Relaxed point defects in BaSrZr2O6 (Pmn21)

Each is one defect in a periodic cell, named by the atoms that it adds and removes. Nearby atoms may have rearranged, and its site needn't be the most stable one. Unless it was free, the lattice is the bulk crystal's, which may come from another functional.

One O vacancy (Ba8O47Sr8Zr16, charge +2), loosely relaxed in r2SCAN:
79
Lattice="-8.2953 5.8926 -5.8904 -8.2953 5.8926 5.8904 8.2953 5.8926 -5.8904" pbc="T T T"
O -0.001 10.33 -9.058
Zr -2.078 10.32 -8.831
O -4.147 10.315 -8.481
O -1.849 11.877 -7.455
O -1.862 8.842 -7.362
O 1.856 8.84 -7.364
O -4.145 7.429 -6.118
O 4.142 7.428 -6.119
O -4.143 13.363 -6.134
Zr -2.052 7.348 -5.897
Zr 2.05 7.348 -5.898
Zr -6.233 7.362 -5.895
Sr -4.123 10.212 -5.905
Ba 0 10.316 -5.907
Zr -6.228 13.249 -5.894
O -8.297 7.322 -5.558
O -0.001 7.372 -5.466
O -8.296 13.236 -5.535
O -5.975 5.804 -4.511
O -2.342 5.782 -4.544
O 2.337 5.779 -4.546
O 5.968 5.804 -4.512
O -6.048 11.662 -4.488
O -2.377 11.686 -4.528
O -2.304 8.824 -4.418
O 2.303 8.822 -4.418
O -10.432 8.855 -4.366
O -6.168 8.855 -4.364
O -6.033 14.718 -4.403
O -0.001 10.281 -3.216
O -0.002 4.378 -3.118
Zr -2.078 4.43 -2.952
Zr 2.075 4.43 -2.952
Ba -4.127 7.321 -2.956
Ba 4.125 7.319 -2.957
Zr -2.035 10.321 -2.958
Zr 2.032 10.318 -2.958
Zr -6.22 4.426 -2.94
Sr -8.297 7.282 -2.933
Sr -0.001 7.446 -2.876
Zr -10.566 10.311 -2.886
Zr -6.025 10.313 -2.885
Ba -4.124 13.283 -2.948
Sr -8.297 13.462 -2.934
O -4.151 4.423 -2.592
O -12.461 10.309 -2.472
O -4.131 10.311 -2.471
O -6.448 5.985 -1.566
O -1.849 5.995 -1.581
O 1.847 5.995 -1.581
O -9.958 11.843 -1.633
O -6.639 11.843 -1.634
O -1.824 11.894 -1.59
O -1.89 2.977 -1.455
O 1.883 2.976 -1.455
O -9.978 8.867 -1.529
O -6.615 8.867 -1.529
O -1.84 8.858 -1.471
O 1.835 8.856 -1.472
O -4.155 7.47 -0.243
Zr -2.065 1.469 -0.004
Sr -4.172 4.319 -0.016
Ba -0.001 4.427 -0.045
Zr -10.353 7.359 -0.002
Zr -6.24 7.359 -0.001
Zr -2.069 7.357 -0.003
Ba -0.001 10.324 -0.001
Sr -12.515 10.216 0.138
Sr -4.078 10.214 0.137
Ba -8.298 10.315 0.074
O -8.296 7.303 0.423
O -5.921 5.791 1.363
O -2.253 5.769 1.403
O -10.572 8.831 1.471
O -6.021 8.829 1.472
O -2.264 8.824 1.488
Ba -4.174 7.391 2.943
Sr -8.296 7.464 3.005
O -6.471 6 4.3

One O vacancy (Ba8O47Sr8Zr16), loosely relaxed in r2SCAN:
79
Lattice="-8.2953 5.8926 -5.8904 -8.2953 5.8926 5.8904 8.2953 5.8926 -5.8904" pbc="T T T"
O -0.001 10.28 -9.088
Zr -2.079 10.318 -8.836
O -4.151 10.329 -8.438
O -1.815 11.9 -7.484
O -1.859 8.872 -7.334
O 1.855 8.872 -7.334
O -4.154 7.458 -6.123
O 4.152 7.457 -6.125
O -4.149 13.328 -6.138
Zr -6.232 7.352 -5.893
Zr -2.072 7.351 -5.887
Zr 2.07 7.351 -5.887
Zr 6.229 7.352 -5.893
Sr -4.147 10.199 -5.856
Ba 0 10.328 -5.892
Zr -6.228 13.245 -5.89
Zr -2.071 13.244 -5.888
O -8.297 7.325 -5.503
O -0.001 7.355 -5.486
O -8.295 13.253 -5.502
O -5.946 5.769 -4.547
O -2.357 5.769 -4.546
O 2.353 5.766 -4.548
O 5.942 5.77 -4.546
O -5.972 11.652 -4.541
O -2.357 11.659 -4.546
O -6.066 8.813 -4.376
O -2.292 8.804 -4.383
O 2.291 8.802 -4.383
O -6.002 14.697 -4.389
O -0.001 4.359 -3.2
O -0.001 10.249 -3.196
Ba 4.152 7.341 -2.951
Zr -6.218 4.426 -2.946
Zr -2.073 4.434 -2.943
Zr 2.071 4.433 -2.944
Ba -4.154 7.342 -2.95
Sr -8.295 7.421 -2.899
Sr -0.001 7.48 -2.895
Zr -10.376 10.318 -2.939
Zr -6.215 10.319 -2.94
Zr -2.078 10.323 -2.943
Ba -4.149 13.235 -2.944
Sr -8.297 13.356 -2.893
O -4.147 4.436 -2.547
O -12.443 10.335 -2.53
O -4.149 10.333 -2.53
O -6.482 6.008 -1.594
O -1.812 6.026 -1.606
O 1.812 6.025 -1.607
O -10.105 11.905 -1.596
O -6.488 11.906 -1.598
O -1.802 11.917 -1.605
O -10.136 8.867 -1.456
O -6.455 8.867 -1.455
O -1.866 2.982 -1.442
O 1.861 2.98 -1.444
O -1.859 8.879 -1.438
O 1.856 8.877 -1.441
O -4.148 7.432 -0.246
Sr -4.149 4.306 0.035
Ba 0 4.436 -0.006
Zr -6.226 7.351 0.002
Zr -2.068 7.352 0.001
Ba -8.295 10.33 -0.015
Ba 0 10.33 -0.002
Sr -12.447 10.193 0.054
Sr -4.144 10.191 0.054
O -8.296 7.333 0.404
O -5.942 5.764 1.343
O -2.323 5.76 1.351
O -2.231 2.921 1.515
O -10.584 8.804 1.502
O -6.007 8.802 1.502
O -2.294 8.804 1.503
Zr -6.219 4.43 2.947
Ba -4.149 7.341 2.947
Sr -8.295 7.487 2.991
O -6.494 6.023 4.285

One O vacancy (Ba8O47Sr8Zr16, charge +1, atomic moments summing to 0.3 μB), loosely relaxed in r2SCAN:
79
Lattice="-8.2953 5.8926 -5.8904 -8.2953 5.8926 5.8904 8.2953 5.8926 -5.8904" pbc="T T T"
O 0.001 10.32 -9.074
Zr -2.077 10.317 -8.83
O -4.146 10.316 -8.452
O -1.829 11.88 -7.459
O -1.846 8.844 -7.36
O 1.846 8.844 -7.36
O -4.146 7.43 -6.13
O 4.148 7.435 -6.132
O -4.143 13.354 -6.14
Zr -6.228 7.354 -5.894
Zr -2.059 7.351 -5.891
Zr 2.064 7.351 -5.891
Zr 6.231 7.356 -5.892
Sr -4.13 10.21 -5.872
Ba -8.292 10.315 -5.873
Ba 0.002 10.315 -5.902
Zr -6.224 13.25 -5.891
Ba -8.292 16.212 -5.887
O -8.294 7.328 -5.512
O 0.002 7.362 -5.471
O -8.294 13.243 -5.51
O -5.955 5.795 -4.518
O -2.347 5.788 -4.53
O 2.349 5.787 -4.532
O 5.954 5.795 -4.518
O -5.988 11.674 -4.512
O -2.369 11.686 -4.524
O -6.065 8.838 -4.394
O -2.305 8.828 -4.413
O 2.306 8.827 -4.413
O -6.013 14.72 -4.408
O 0.002 4.391 -3.171
O 0 10.287 -3.21
Ba 4.141 7.333 -2.951
Zr -2.055 10.317 -2.951
Zr -6.216 4.423 -2.941
Zr -2.072 4.428 -2.943
Zr 2.076 4.427 -2.944
Sr -8.292 7.344 -2.908
Ba -4.135 7.332 -2.95
Sr 0.002 7.436 -2.882
Zr -10.465 10.312 -2.917
Zr -6.127 10.312 -2.918
Zr 2.059 10.317 -2.95
Ba -4.137 13.268 -2.947
Sr -8.292 13.396 -2.91
O -4.146 4.424 -2.563
O -12.431 10.318 -2.51
O -4.16 10.32 -2.515
O -6.462 5.986 -1.568
O -1.823 5.995 -1.577
O 1.828 5.995 -1.579
O -10.034 11.867 -1.598
O -6.554 11.867 -1.598
O -1.819 11.888 -1.585
O -1.852 2.963 -1.462
O 1.854 2.963 -1.462
O -10.046 8.852 -1.502
O -6.539 8.851 -1.502
O -1.845 8.857 -1.47
O 1.838 8.853 -1.474
O -4.15 7.456 -0.249
Sr -4.159 4.319 0.018
Zr -10.358 7.357 0.001
Zr -6.229 7.356 0.003
Zr -2.068 7.356 0
Ba -8.292 10.316 0.031
Sr -12.476 10.217 0.101
Sr -4.108 10.213 0.098
O -8.294 7.319 0.417
O -5.927 5.79 1.365
O -2.309 5.782 1.381
O -2.227 2.947 1.498
O -10.579 8.829 1.477
O -6.007 8.827 1.477
O -2.28 8.828 1.484
Ba -4.158 7.372 2.945
Sr -8.292 7.462 3.004
O -6.476 5.994 4.305
